Relaxed crystal structures

Er3AlC (Pm-3m), relaxed in r2SCAN:
{"group": "Pm-3m", "cell": {"a": 4.808}, "sites": [["Er", "3c", 0, 0.5, 0.5], ["Al", "1a", 0, 0, 0], ["C", "1b", 0.5, 0.5, 0.5]]}

TbAl2Ge2 (P-3m1), relaxed in r2SCAN:
{"group": "P-3m1", "cell": {"a": 4.237, "c": 6.667}, "sites": [["Tb", "1a", 0, 0, 0], ["Al", "2d", "1/3", "2/3", 0.3569], ["Ge", "2d", "1/3", "2/3", 0.7397]]}

LuNiAl (P-62m), relaxed in r2SCAN:
{"group": "P-62m", "cell": {"a": 6.859, "c": 3.752}, "sites": [["Lu", "3f", 0.4158, 0, 0], ["Ni", "1a", 0, 0, 0], ["Ni", "2d", "1/3", "2/3", 0.5], ["Al", "3g", 0.761, 0, 0.5]]}

NdAu2Al2 (P4/nmm), relaxed in r2SCAN:
{"group": "P4/nmm", "origin": 2, "cell": {"a": 4.394, "c": 10.445}, "sites": [["Nd", "2c", 0.25, 0.25, 0.2493], ["Au", "2a", 0.75, 0.25, 0], ["Au", "2c", 0.25, 0.25, 0.6303], ["Al", "2b", 0.75, 0.25, 0.5], ["Al", "2c", 0.25, 0.25, 0.8695]]}
